Relaxed structures from a DFT study of the etch step (*Si)2(*SiH)GeF + HF(g) → (*Si)(*SiH)GeF2 + *SiH (HF breaking the Ge-Si back bond) on Si0.5Ge0.5(100)-(2×1), with one H on each dimer atom

They can include metastable forms and reference structures, such as a clean host or a free molecule. Learned potentials proposed many of the starting structures, and made any amorphous part.

A slab (F2Ge28H24Si28), relaxed in r2SCAN+rVV10 with the first 32 atoms held:
82
Lattice="11.0667 0 0 0 11.0667 0 0 0 25" pbc="T T F"
H 3.598 0.842 6.015
H 9.121 0.841 6.005
H 4.704 1.916 6.021
H 10.257 1.954 6.036
H 0.807 3.582 6.037
H 6.372 3.599 6.016
H 1.93 4.685 6.029
H 7.483 4.721 6.046
H 9.133 6.326 6.044
H 3.584 6.371 6
H 4.724 7.489 6.036
H 10.237 7.505 6.044
H 0.831 9.102 6.049
H 6.342 9.119 6.042
H 1.928 10.234 6.016
H 7.467 10.225 6.018
Ge 2.767 0 6.959
Ge 8.3 0 6.959
Si 0 2.767 6.959
Ge 5.533 2.767 6.959
Ge 2.767 5.533 6.959
Si 8.3 5.533 6.959
Si 0 8.3 6.959
Si 5.533 8.3 6.959
Si 1.383 1.383 8.343
Ge 6.917 1.383 8.343
Si 4.15 4.15 8.343
Ge 9.683 4.15 8.343
Si 1.383 6.917 8.343
Si 6.917 6.917 8.343
Ge 4.15 9.683 8.343
Ge 9.683 9.683 8.343
Si 2.726 2.805 9.676
Si 0.053 5.511 9.703
Ge 5.533 5.536 9.721
Ge 2.749 8.28 9.741
Si 8.258 8.303 9.688
Si 5.549 11.048 9.715
Ge 11.065 0.044 9.761
Ge 8.333 2.741 9.783
Ge 4.116 1.381 10.989
Ge 9.665 6.898 10.985
Si 1.371 4.128 11.137
Si 6.933 4.16 11.055
Si 1.396 9.704 11.062
Si 9.715 1.402 11.224
Ge 4.161 6.926 11.217
Ge 6.904 9.664 11.169
Ge 5.535 2.775 12.363
Si 8.284 5.535 12.352
Ge 11.054 8.318 12.369
Si 2.777 11.049 12.367
Ge 8.331 0.005 12.627
Si 0.041 2.758 12.579
Ge 2.737 5.495 12.613
Si 5.526 8.314 12.641
Si 1.466 1.289 13.823
Ge 9.634 4.224 13.85
Si 6.956 6.819 13.821
Ge 6.821 1.439 13.936
Ge 4.231 4.08 13.945
Ge 1.305 6.99 13.934
Si 9.797 9.652 13.903
Si 4.088 9.778 13.863
Ge 8.832 7.749 14.996
Si 4.994 0.464 15.131
Ge 3.262 2.187 15.142
Si 6.068 5.069 15.126
Si 10.559 6.018 15.134
Ge 2.277 8.875 15.147
Si 0.529 10.596 15.086
Ge 7.778 3.318 15.162
F 5.755 8.419 16.371
H 5.343 0.095 16.529
H 5.728 5.481 16.515
H 0.163 11.013 16.471
H 2.826 2.539 16.573
H 8.194 2.974 16.6
H 10.839 5.67 16.556
H 6.671 8.353 16.608
H 2.66 8.528 16.59
F 8.246 8.175 16.66

A slab (F2Ge28H24Si28), relaxed in r2SCAN+rVV10 with the first 32 atoms held:
82
Lattice="11.0667 0 0 0 11.0667 0 0 0 25" pbc="T T F"
H 3.598 0.842 6.015
H 9.121 0.841 6.005
H 4.704 1.916 6.021
H 10.257 1.954 6.036
H 0.807 3.582 6.037
H 6.372 3.599 6.016
H 1.93 4.685 6.029
H 7.483 4.721 6.046
H 9.133 6.326 6.044
H 3.584 6.371 6
H 4.724 7.489 6.036
H 10.237 7.505 6.044
H 0.831 9.102 6.049
H 6.342 9.119 6.042
H 1.928 10.234 6.016
H 7.467 10.225 6.018
Ge 2.767 0 6.959
Ge 8.3 0 6.959
Si 0 2.767 6.959
Ge 5.533 2.767 6.959
Ge 2.767 5.533 6.959
Si 8.3 5.533 6.959
Si 0 8.3 6.959
Si 5.533 8.3 6.959
Si 1.383 1.383 8.343
Ge 6.917 1.383 8.343
Si 4.15 4.15 8.343
Ge 9.683 4.15 8.343
Si 1.383 6.917 8.343
Si 6.917 6.917 8.343
Ge 4.15 9.683 8.343
Ge 9.683 9.683 8.343
Si 2.726 2.805 9.676
Si 0.052 5.51 9.703
Ge 5.534 5.534 9.722
Ge 2.752 8.279 9.738
Si 8.258 8.303 9.689
Si 5.549 11.048 9.715
Ge 11.063 0.046 9.761
Ge 8.331 2.744 9.785
Ge 4.12 1.385 10.988
Ge 9.665 6.897 10.984
Si 1.369 4.126 11.137
Si 6.931 4.161 11.063
Si 1.398 9.703 11.054
Si 9.711 1.402 11.225
Ge 4.16 6.921 11.216
Ge 6.908 9.669 11.17
Ge 5.544 2.767 12.373
Si 8.285 5.539 12.36
Ge 11.058 8.318 12.358
Si 2.77 11.056 12.357
Ge 8.331 0.007 12.635
Si 0.037 2.759 12.58
Ge 2.737 5.488 12.614
Si 5.527 8.314 12.634
Si 1.46 1.286 13.823
Si 6.952 6.822 13.832
Si 4.081 9.781 13.844
Ge 4.23 4.071 13.946
Ge 9.629 4.222 13.859
Ge 1.3 6.986 13.926
Si 9.801 9.648 13.889
Ge 6.826 1.433 13.955
Ge 8.836 7.757 14.996
Si 4.99 0.457 15.129
Ge 3.256 2.178 15.145
Si 6.065 5.062 15.127
Si 10.557 6.019 15.135
Ge 2.27 8.876 15.128
Si 0.521 10.594 15.084
Ge 7.779 3.312 15.179
F 8.143 10.796 16.434
H 5.31 0.044 16.522
H 5.715 5.492 16.511
H 0.165 11.001 16.471
H 2.822 2.528 16.576
H 8.196 2.982 16.617
H 10.848 5.673 16.556
H 2.668 8.528 16.57
H 8.175 9.874 16.646
F 8.331 8.285 16.656

A slab (F2Ge28H24Si28), relaxed in r2SCAN+rVV10 with the first 32 atoms held:
82
Lattice="11.0667 0 0 0 11.0667 0 0 0 25" pbc="T T F"
H 3.598 0.842 6.015
H 9.121 0.841 6.005
H 4.704 1.916 6.021
H 10.257 1.954 6.036
H 0.807 3.582 6.037
H 6.372 3.599 6.016
H 1.93 4.685 6.029
H 7.483 4.721 6.046
H 9.133 6.326 6.044
H 3.584 6.371 6
H 4.724 7.489 6.036
H 10.237 7.505 6.044
H 0.831 9.102 6.049
H 6.342 9.119 6.042
H 1.928 10.234 6.016
H 7.467 10.225 6.018
Ge 2.767 0 6.959
Ge 8.3 0 6.959
Si 0 2.767 6.959
Ge 5.533 2.767 6.959
Ge 2.767 5.533 6.959
Si 8.3 5.533 6.959
Si 0 8.3 6.959
Si 5.533 8.3 6.959
Si 1.383 1.383 8.343
Ge 6.917 1.383 8.343
Si 4.15 4.15 8.343
Ge 9.683 4.15 8.343
Si 1.383 6.917 8.343
Si 6.917 6.917 8.343
Ge 4.15 9.683 8.343
Ge 9.683 9.683 8.343
Si 2.721 2.808 9.673
Si 0.04 5.513 9.705
Ge 5.541 5.535 9.729
Si 8.257 8.297 9.691
Si 5.549 11.035 9.712
Ge 0.003 0.038 9.754
Ge 8.32 2.771 9.775
Ge 2.765 8.272 9.75
Ge 4.112 1.37 10.969
Ge 9.64 6.882 11.001
Si 1.362 4.135 11.13
Si 6.936 4.178 11.091
Si 1.39 9.683 11.059
Si 9.721 1.434 11.17
Ge 4.192 6.925 11.245
Ge 6.91 9.659 11.175
Ge 5.519 2.763 12.344
Si 2.772 11.039 12.349
Si 8.289 5.542 12.433
Ge 11.028 8.306 12.36
Ge 8.334 0.069 12.551
Si 0.04 2.745 12.561
Ge 2.725 5.499 12.604
Si 5.57 8.306 12.704
Si 1.463 1.274 13.806
Si 9.818 9.754 13.788
Ge 6.815 1.429 13.907
Ge 4.18 4.035 13.909
Ge 9.636 4.166 13.881
Ge 1.283 6.999 13.924
Si 4.074 9.769 13.855
Si 6.947 6.764 13.965
H 8.886 8.912 14.577
Si 4.992 0.453 15.11
Ge 3.244 2.16 15.133
Si 5.972 4.972 15.136
Ge 2.247 8.887 15.139
Si 0.505 10.615 15.074
Ge 7.742 3.275 15.186
Si 10.713 5.845 15.201
Ge 8.65 7.012 15.726
H 0.112 11.034 16.448
H 5.356 0.056 16.5
H 0.151 5.327 16.504
H 5.545 5.354 16.507
H 2.815 2.522 16.562
H 8.135 2.892 16.616
H 2.634 8.536 16.582
F 8.689 8.394 16.789
F 8.083 5.859 16.944

A slab (F2Ge28H24Si28), relaxed in r2SCAN+rVV10 with the first 32 atoms held:
82
Lattice="11.0667 0 0 0 11.0667 0 0 0 25" pbc="T T F"
H 3.598 0.842 6.015
H 9.121 0.841 6.006
H 4.704 1.916 6.021
H 10.257 1.954 6.036
H 0.807 3.582 6.037
H 6.372 3.599 6.017
H 1.93 4.685 6.029
H 7.483 4.721 6.046
H 9.133 6.326 6.044
H 3.584 6.371 6
H 4.724 7.488 6.036
H 10.237 7.505 6.044
H 0.831 9.102 6.049
H 6.342 9.119 6.042
H 1.928 10.234 6.017
H 7.467 10.225 6.018
Ge 2.767 0 6.959
Ge 8.3 0 6.959
Si 0 2.767 6.959
Ge 5.533 2.767 6.959
Ge 2.767 5.533 6.959
Si 8.3 5.533 6.959
Si 0 8.3 6.959
Si 5.533 8.3 6.959
Si 1.383 1.383 8.343
Ge 6.917 1.383 8.343
Si 4.15 4.15 8.343
Ge 9.683 4.15 8.343
Si 1.383 6.917 8.343
Si 6.917 6.917 8.343
Ge 4.15 9.683 8.343
Ge 9.683 9.683 8.343
Si 2.724 2.809 9.673
Si 0.051 5.52 9.706
Ge 5.542 5.528 9.713
Ge 2.724 8.291 9.731
Si 8.262 8.306 9.69
Si 5.559 11.047 9.713
Ge 11.063 0.039 9.77
Ge 8.339 2.728 9.795
Ge 4.128 1.387 10.973
Ge 9.677 6.92 10.998
Si 1.362 4.129 11.133
Si 6.948 4.163 11.061
Si 1.377 9.696 11.087
Ge 4.13 6.915 11.16
Ge 6.91 9.661 11.175
Si 9.713 1.374 11.254
Si 2.776 0.004 12.342
Ge 5.551 2.771 12.359
Si 8.293 5.56 12.352
Ge 11.048 8.311 12.436
Si 0.032 2.77 12.579
Ge 2.755 5.486 12.592
Si 5.464 8.307 12.563
Ge 8.336 11.031 12.696
Si 6.863 6.812 13.731
Si 1.499 1.33 13.799
Si 4.086 9.789 13.818
Ge 4.249 4.081 13.935
Ge 9.623 4.247 13.856
Ge 1.365 6.98 13.944
Ge 6.834 1.451 13.951
Si 9.857 9.657 14.02
H 7.739 7.749 14.484
Si 5 0.46 15.109
Ge 3.282 2.199 15.136
Si 6.055 5.096 15.122
Ge 2.308 8.903 15.146
Si 0.607 10.671 15.095
Ge 7.769 3.348 15.177
Si 10.74 5.874 15.203
Ge 9.587 7.942 15.749
H 5.339 0.036 16.497
H 0.281 0.063 16.471
H 0.148 5.319 16.503
H 5.694 5.544 16.495
H 2.837 2.544 16.564
H 8.185 3.013 16.617
H 2.739 8.562 16.575
F 8.181 7.88 16.779
F 10.737 8.504 16.969
